Relaxed crystal structures

Dy6MoO12 (R-3), relaxed in r2SCAN:
{"group": "R-3", "cell": {"a": 9.737, "c": 9.309}, "sites": [["Dy", "18f", 0.0427, 0.2556, 0.6433], ["Mo", "3a", 0, 0, 0], ["O", "18f", 0.0332, 0.2233, 0.4005], ["O", "18f", 0.0382, 0.1833, 0.888]]}
